Relaxed crystal structures

MnF3 (C2/c), relaxed in HSE06:
{"group": "I2/a", "cell": {"a": 5.559, "b": 5.3, "c": 7.409, "beta": 90.48}, "sites": [["Mn", "4d", 0.25, 0.25, 0.25], ["F", "4e", 0.25, 0.334, 0], ["F", "8f", 0.5472, 0.4896, 0.2914]]}

MnF3 (Imma), relaxed in r2SCAN+U:
{"group": "Imma", "cell": {"a": 5.428, "b": 7.588, "c": 5.363}, "sites": [["Mn", "4a", 0, 0, 0], ["F", "4e", 0, 0.25, 0.0561], ["F", "8g", 0.25, 0.972, 0.25]]}

MnF (Cmcm), relaxed in r2SCAN+U:
{"group": "Cmcm", "cell": {"a": 3.434, "b": 5.304, "c": 13.585}, "sites": [["Mn", "8f", 0, 0.1654, 0.1509], ["F", "8f", 0, 0.1838, 0.5762]]}

MnF2 (Pa-3), relaxed in r2SCAN+U:
{"group": "Pa-3", "cell": {"a": 5.244}, "sites": [["Mn", "4a", 0, 0, 0], ["F", "8c", 0.3369, 0.3369, 0.3369]]}
